Relaxed structures from a DFT study of Al(CH3)2Cp adsorbed on Al-terminated Al3Ta(110)

They can include metastable forms and reference structures, such as a clean host or a free molecule. Learned potentials proposed many of the starting structures, and made any amorphous part.

A slab (Al67C7H11Ta18), relaxed in rev-vdW-DF2 with the first 48 atoms held:
103
Lattice="10.8783 0 0 -2.7196 12.8247 0 0 0 25" pbc="T T F"
Al 1.36 2.138 6
Al 4.079 2.138 6
Al 6.799 2.138 6
Al 9.518 2.138 6
Al -1.36 6.412 6
Al 1.36 6.412 6
Al 4.079 6.412 6
Al 6.799 6.412 6
Al -1.36 10.687 6
Al 1.36 10.687 6
Al 4.079 10.687 6
Al 6.799 10.687 6
Al 0 0 7.36
Ta 2.72 0 7.36
Al 5.439 0 7.36
Ta 8.159 0 7.36
Ta 0 4.275 7.36
Al 2.72 4.275 7.36
Ta 5.439 4.275 7.36
Al 8.159 4.275 7.36
Al 0 8.55 7.36
Ta 2.72 8.55 7.36
Al 5.439 8.55 7.36
Ta 8.159 8.55 7.36
Al 1.36 2.138 8.72
Al 4.079 2.138 8.72
Al 6.799 2.138 8.72
Al 9.518 2.138 8.72
Al -1.36 6.412 8.72
Al 1.36 6.412 8.72
Al 4.079 6.412 8.72
Al 6.799 6.412 8.72
Al -1.36 10.687 8.72
Al 1.36 10.687 8.72
Al 4.079 10.687 8.72
Al 6.799 10.687 8.72
Ta 0 0 10.079
Al 2.72 0 10.079
Ta 5.439 0 10.079
Al 8.159 0 10.079
Al 0 4.275 10.079
Ta 2.72 4.275 10.079
Al 5.439 4.275 10.079
Ta 8.159 4.275 10.079
Ta 0 8.55 10.079
Al 2.72 8.55 10.079
Ta 5.439 8.55 10.079
Al 8.159 8.55 10.079
Al 1.352 2.143 11.396
Al 4.075 2.14 11.396
Al 6.803 2.128 11.362
Al -1.356 6.407 11.413
Al 1.361 6.41 11.412
Al 4.078 6.417 11.409
Al 6.803 6.414 11.412
Al -1.367 10.688 11.402
Al 1.359 10.681 11.415
Al 4.079 10.692 11.414
Al 6.801 10.69 11.42
Al 9.515 2.131 11.497
Ta 2.709 0.003 12.781
Ta 0.016 4.268 12.767
Ta 5.439 4.276 12.777
Ta 2.722 8.548 12.781
Ta 8.17 8.553 12.767
Ta 5.408 12.807 12.878
Al 10.862 0.034 13.05
Al 2.724 4.297 12.985
Al 8.184 4.265 13.018
Al 0.007 8.536 12.993
Al 5.453 8.546 12.978
Al 2.68 12.823 12.963
Al 6.744 2.193 13.942
Al 1.374 2.168 14.011
Al 4.048 2.153 14.016
Al 1.357 6.402 14.046
Al 6.809 6.412 14.047
Al -1.339 10.672 14.013
Al -1.355 6.409 14.05
Al 4.084 6.415 14.052
Al 4.04 10.631 14.064
Al 1.345 10.677 14.058
Al 6.84 10.651 14.119
Al 9.536 2.2 14.362
Al 7.614 0.141 15.538
H 7.184 9.05 16.137
C 9.576 2.389 16.386
C 6.547 9.891 16.406
H 5.247 0.736 16.466
H 9.966 3.41 16.541
H 4.518 8.931 16.494
H 6.192 2.232 16.554
C 5.137 9.815 16.642
C 6.259 1.136 16.66
H 10.301 1.694 16.842
C 6.986 11.179 16.772
H 8.014 11.539 16.762
H 8.634 2.324 16.953
C 4.715 11.041 17.164
C 5.855 11.929 17.212
H 3.707 11.276 17.502
H 6.489 0.952 17.725
H 8.646 0.008 17.819

A slab (Al67C7H11Ta18), relaxed in rev-vdW-DF2 with the first 48 atoms held:
103
Lattice="10.8783 0 0 -2.7196 12.8247 0 0 0 25" pbc="T T F"
Al 1.36 2.138 6
Al 4.079 2.138 6
Al 6.799 2.138 6
Al 9.518 2.138 6
Al -1.36 6.412 6
Al 1.36 6.412 6
Al 4.079 6.412 6
Al 6.799 6.412 6
Al -1.36 10.687 6
Al 1.36 10.687 6
Al 4.079 10.687 6
Al 6.799 10.687 6
Al 0 0 7.36
Ta 2.72 0 7.36
Al 5.439 0 7.36
Ta 8.159 0 7.36
Ta 0 4.275 7.36
Al 2.72 4.275 7.36
Ta 5.439 4.275 7.36
Al 8.159 4.275 7.36
Al 0 8.55 7.36
Ta 2.72 8.55 7.36
Al 5.439 8.55 7.36
Ta 8.159 8.55 7.36
Al 1.36 2.138 8.72
Al 4.079 2.138 8.72
Al 6.799 2.138 8.72
Al 9.518 2.138 8.72
Al -1.36 6.412 8.72
Al 1.36 6.412 8.72
Al 4.079 6.412 8.72
Al 6.799 6.412 8.72
Al -1.36 10.687 8.72
Al 1.36 10.687 8.72
Al 4.079 10.687 8.72
Al 6.799 10.687 8.72
Ta 0 0 10.079
Al 2.72 0 10.079
Ta 5.439 0 10.079
Al 8.159 0 10.079
Al 0 4.275 10.079
Ta 2.72 4.275 10.079
Al 5.439 4.275 10.079
Ta 8.159 4.275 10.079
Ta 0 8.55 10.079
Al 2.72 8.55 10.079
Ta 5.439 8.55 10.079
Al 8.159 8.55 10.079
Al 1.356 2.146 11.391
Al 4.074 2.139 11.414
Al 6.801 2.129 11.395
Al -1.355 6.399 11.386
Al 4.078 6.417 11.378
Al 6.802 6.412 11.406
Al -1.358 10.688 11.415
Al 1.359 10.683 11.413
Al 4.076 10.684 11.412
Al 6.797 10.691 11.407
Al 9.522 2.139 11.482
Al 1.361 6.411 11.451
Ta 2.715 0.002 12.785
Ta 5.445 4.276 12.772
Ta 2.729 8.537 12.78
Ta 8.161 8.559 12.782
Ta 5.418 12.82 12.76
Ta -0.007 4.272 12.887
Al 10.872 0.01 12.969
Al 8.151 4.214 13.006
Al 2.73 4.307 12.999
Al 0.02 8.548 13.023
Al 5.448 8.577 12.99
Al 2.705 12.808 12.99
Al 1.405 2.144 14.004
Al 4.09 2.141 14.05
Al 6.768 2.098 14.016
Al 4.119 6.436 13.973
Al 6.795 6.413 14.031
Al 9.483 6.479 13.974
Al 4.076 10.689 14.045
Al -1.359 10.694 14.052
Al 1.364 10.679 14.057
Al 6.791 10.707 14.051
Al 1.392 6.415 14.21
Al 9.487 1.95 14.315
Al -0.682 4.299 15.578
H 7.61 4.368 16.148
H 10.024 0.487 16.266
C 9.77 1.563 16.308
H 3.835 5.25 16.352
H 2.223 7.446 16.506
C 2.774 5.258 16.604
C 1.903 6.407 16.585
C 8.546 4.59 16.685
H 8.825 1.655 16.866
H -0.311 2.037 16.903
C 2.046 4.155 17.016
H 2.426 3.141 17.134
H 8.473 5.626 17.057
C 0.642 5.99 17.066
C 0.696 4.576 17.282
H -0.204 6.643 17.275
H 8.578 3.932 17.571
H 0.007 4.04 17.937

A slab (Al67C7H11Ta18), relaxed in rev-vdW-DF2 with the first 48 atoms held:
103
Lattice="10.8783 0 0 -2.7196 12.8247 0 0 0 25" pbc="T T F"
Al 1.36 2.138 6
Al 4.079 2.138 6
Al 6.799 2.138 6
Al 9.518 2.138 6
Al -1.36 6.412 6
Al 1.36 6.412 6
Al 4.079 6.412 6
Al 6.799 6.412 6
Al -1.36 10.687 6
Al 1.36 10.687 6
Al 4.079 10.687 6
Al 6.799 10.687 6
Al 0 0 7.36
Ta 2.72 0 7.36
Al 5.439 0 7.36
Ta 8.159 0 7.36
Ta 0 4.275 7.36
Al 2.72 4.275 7.36
Ta 5.439 4.275 7.36
Al 8.159 4.275 7.36
Al 0 8.55 7.36
Ta 2.72 8.55 7.36
Al 5.439 8.55 7.36
Ta 8.159 8.55 7.36
Al 1.36 2.138 8.72
Al 4.079 2.138 8.72
Al 6.799 2.138 8.72
Al 9.518 2.138 8.72
Al -1.36 6.412 8.72
Al 1.36 6.412 8.72
Al 4.079 6.412 8.72
Al 6.799 6.412 8.72
Al -1.36 10.687 8.72
Al 1.36 10.687 8.72
Al 4.079 10.687 8.72
Al 6.799 10.687 8.72
Ta 0 0 10.079
Al 2.72 0 10.079
Ta 5.439 0 10.079
Al 8.159 0 10.079
Al 0 4.275 10.079
Ta 2.72 4.275 10.079
Al 5.439 4.275 10.079
Ta 8.159 4.275 10.079
Ta 0 8.55 10.079
Al 2.72 8.55 10.079
Ta 5.439 8.55 10.079
Al 8.159 8.55 10.079
Al 1.361 2.138 11.45
Al 4.077 2.132 11.379
Al 6.8 2.138 11.404
Al 9.524 2.15 11.385
Al 1.355 6.405 11.391
Al 4.075 6.411 11.413
Al 6.802 6.42 11.396
Al -1.362 10.69 11.414
Al 1.36 10.689 11.415
Al 4.078 10.685 11.408
Al 6.797 10.689 11.411
Al -1.357 6.412 11.478
Ta 2.731 0.008 12.786
Ta 5.443 4.274 12.771
Ta 2.716 8.547 12.786
Ta 8.136 8.554 12.761
Ta 5.438 12.821 12.779
Ta -0.009 4.277 12.887
Al 0.02 0.001 13.026
Al 2.728 4.243 12.999
Al 8.151 4.336 13.005
Al -0.008 8.542 12.974
Al 5.425 8.563 12.988
Al 2.728 12.797 12.989
Al 4.117 2.114 13.973
Al 6.795 2.137 14.028
Al 9.482 2.073 13.972
Al 1.402 6.405 14.004
Al 4.086 6.408 14.049
Al 6.766 6.45 14.016
Al 6.805 10.676 14.044
Al -1.363 10.678 14.056
Al 1.349 10.69 14.055
Al 4.077 10.684 14.055
Al 1.387 2.135 14.211
Al -1.393 6.595 14.311
Al -0.688 4.258 15.583
H 7.602 4.171 16.141
C -1.128 6.957 16.314
H -0.877 8.033 16.277
H 3.831 3.303 16.368
H 2.225 1.097 16.505
C 1.904 2.135 16.589
C 2.769 3.29 16.614
C 8.536 3.938 16.676
H -0.331 6.487 16.915
H 8.803 6.859 16.865
H 8.462 2.893 17.024
C 2.033 4.387 17.025
C 0.638 2.544 17.063
H 2.406 5.403 17.147
H -0.206 1.886 17.264
C 0.682 3.959 17.281
H 8.564 4.575 17.577
H -0.008 4.484 17.944

A slab (Al67C7H11Ta18), relaxed in rev-vdW-DF2 with the first 48 atoms held:
103
Lattice="10.8783 0 0 -2.7196 12.8247 0 0 0 25" pbc="T T F"
Al 1.36 2.138 6
Al 4.079 2.138 6
Al 6.799 2.138 6
Al 9.518 2.138 6
Al -1.36 6.412 6
Al 1.36 6.412 6
Al 4.079 6.412 6
Al 6.799 6.412 6
Al -1.36 10.687 6
Al 1.36 10.687 6
Al 4.079 10.687 6
Al 6.799 10.687 6
Al 0 0 7.36
Ta 2.72 0 7.36
Al 5.439 0 7.36
Ta 8.159 0 7.36
Ta 0 4.275 7.36
Al 2.72 4.275 7.36
Ta 5.439 4.275 7.36
Al 8.159 4.275 7.36
Al 0 8.55 7.36
Ta 2.72 8.55 7.36
Al 5.439 8.55 7.36
Ta 8.159 8.55 7.36
Al 1.36 2.138 8.72
Al 4.079 2.138 8.72
Al 6.799 2.138 8.72
Al 9.518 2.138 8.72
Al -1.36 6.412 8.72
Al 1.36 6.412 8.72
Al 4.079 6.412 8.72
Al 6.799 6.412 8.72
Al -1.36 10.687 8.72
Al 1.36 10.687 8.72
Al 4.079 10.687 8.72
Al 6.799 10.687 8.72
Ta 0 0 10.079
Al 2.72 0 10.079
Ta 5.439 0 10.079
Al 8.159 0 10.079
Al 0 4.275 10.079
Ta 2.72 4.275 10.079
Al 5.439 4.275 10.079
Ta 8.159 4.275 10.079
Ta 0 8.55 10.079
Al 2.72 8.55 10.079
Ta 5.439 8.55 10.079
Al 8.159 8.55 10.079
Al 1.36 2.137 11.393
Al 4.084 2.138 11.409
Al 6.802 2.139 11.434
Al 9.516 2.142 11.404
Al 1.356 6.409 11.38
Al 4.08 6.415 11.41
Al 6.804 6.414 11.395
Al -1.358 10.68 11.416
Al 1.362 10.69 11.414
Al 4.077 10.694 11.411
Al 6.798 10.688 11.413
Al 9.518 6.408 11.458
Ta 8.164 0.012 12.768
Ta -0.005 4.277 12.837
Ta 5.441 4.275 12.776
Ta 8.145 8.539 12.776
Ta 2.716 8.556 12.784
Ta 0.009 12.82 12.794
Al 5.452 0.022 13.028
Al 2.731 4.27 12.974
Al 8.153 4.285 13.015
Al -0.01 8.534 13.006
Al 5.429 8.565 12.992
Al -2.712 12.802 13.004
Al 1.39 2.122 14.007
Al 9.53 2.071 14.042
Al 4.092 2.157 14.034
Al 1.402 6.42 13.976
Al 4.087 6.408 14.045
Al 6.765 6.434 14.007
Al 4.091 10.701 14.049
Al 6.799 10.684 14.048
Al -1.368 10.671 14.059
Al 1.364 10.686 14.051
Al 6.821 2.156 14.162
Al 9.48 6.488 14.241
Al -0.381 4.401 15.601
C -1.29 6.546 16.346
H -1.192 7.647 16.297
H 6.108 1.689 16.591
C 7.141 2.045 16.567
H 8.324 0.135 16.691
C 7.539 3.389 16.683
H 6.874 4.252 16.658
H 1.902 5.025 16.697
C 8.306 1.22 16.76
H 1.625 3.289 16.838
H 8.612 6.339 16.808
C 8.955 3.434 16.901
C 1.123 4.271 16.906
C 9.396 2.042 16.977
H -0.497 6.25 17.056
H 10.411 1.714 17.2
H 9.346 4.192 17.592
H 0.812 4.402 17.957

A slab (Al67C7H11Ta18), relaxed in rev-vdW-DF2 with the first 48 atoms held:
103
Lattice="10.8783 0 0 -2.7196 12.8247 0 0 0 25" pbc="T T F"
Al 1.36 2.138 6
Al 4.079 2.138 6
Al 6.799 2.138 6
Al 9.518 2.138 6
Al -1.36 6.412 6
Al 1.36 6.412 6
Al 4.079 6.412 6
Al 6.799 6.412 6
Al -1.36 10.687 6
Al 1.36 10.687 6
Al 4.079 10.687 6
Al 6.799 10.687 6
Al 0 0 7.36
Ta 2.72 0 7.36
Al 5.439 0 7.36
Ta 8.159 0 7.36
Ta 0 4.275 7.36
Al 2.72 4.275 7.36
Ta 5.439 4.275 7.36
Al 8.159 4.275 7.36
Al 0 8.55 7.36
Ta 2.72 8.55 7.36
Al 5.439 8.55 7.36
Ta 8.159 8.55 7.36
Al 1.36 2.138 8.72
Al 4.079 2.138 8.72
Al 6.799 2.138 8.72
Al 9.518 2.138 8.72
Al -1.36 6.412 8.72
Al 1.36 6.412 8.72
Al 4.079 6.412 8.72
Al 6.799 6.412 8.72
Al -1.36 10.687 8.72
Al 1.36 10.687 8.72
Al 4.079 10.687 8.72
Al 6.799 10.687 8.72
Ta 0 0 10.079
Al 2.72 0 10.079
Ta 5.439 0 10.079
Al 8.159 0 10.079
Al 0 4.275 10.079
Ta 2.72 4.275 10.079
Al 5.439 4.275 10.079
Ta 8.159 4.275 10.079
Ta 0 8.55 10.079
Al 2.72 8.55 10.079
Ta 5.439 8.55 10.079
Al 8.159 8.55 10.079
Al 1.356 2.14 11.408
Al 4.082 2.142 11.414
Al 6.798 2.134 11.418
Al 9.519 2.135 11.419
Al -1.359 6.408 11.411
Al 1.361 6.41 11.409
Al 4.081 6.414 11.414
Al 6.798 6.414 11.419
Al -1.363 10.683 11.393
Al 1.359 10.684 11.392
Al 4.081 10.696 11.393
Al 6.797 10.697 11.436
Ta 2.716 0 12.776
Ta 0.006 4.267 12.774
Ta 5.439 4.271 12.784
Ta 2.717 8.554 12.779
Ta 8.165 8.557 12.785
Ta 8.15 0.006 12.856
Al 5.419 0.002 12.987
Al 2.723 4.282 12.992
Al 8.161 4.262 12.985
Al 0.001 8.524 12.985
Al 5.446 8.568 13.046
Al -2.716 12.813 13.004
Al 4.068 2.147 14.048
Al 1.372 2.152 14.033
Al 1.357 6.406 14.045
Al 4.084 6.412 14.049
Al 9.516 6.413 14.046
Al -1.328 10.669 14
Al 1.326 10.672 14.003
Al 4.006 10.658 14.028
Al 6.774 2.137 14.097
Al 9.547 2.143 14.106
Al 6.802 6.413 14.056
Al 6.851 10.663 14.164
Al 5.378 12.305 15.608
H 9.496 3.887 16.148
H 6.808 3.754 16.336
H 7.279 9.887 16.276
C 8.928 2.997 16.415
H 3.629 10.182 16.393
C 6.939 10.934 16.376
H 2.835 11.772 16.404
C 7.492 2.927 16.523
C 3.811 11.267 16.496
H 7.833 11.529 16.623
H 10.518 1.541 16.948
C 9.46 1.783 16.852
C 7.156 1.679 17.04
C 8.367 0.907 17.199
H 6.15 1.333 17.273
H 6.298 10.881 17.272
H 4.133 11.375 17.55
H 8.472 0.125 17.956
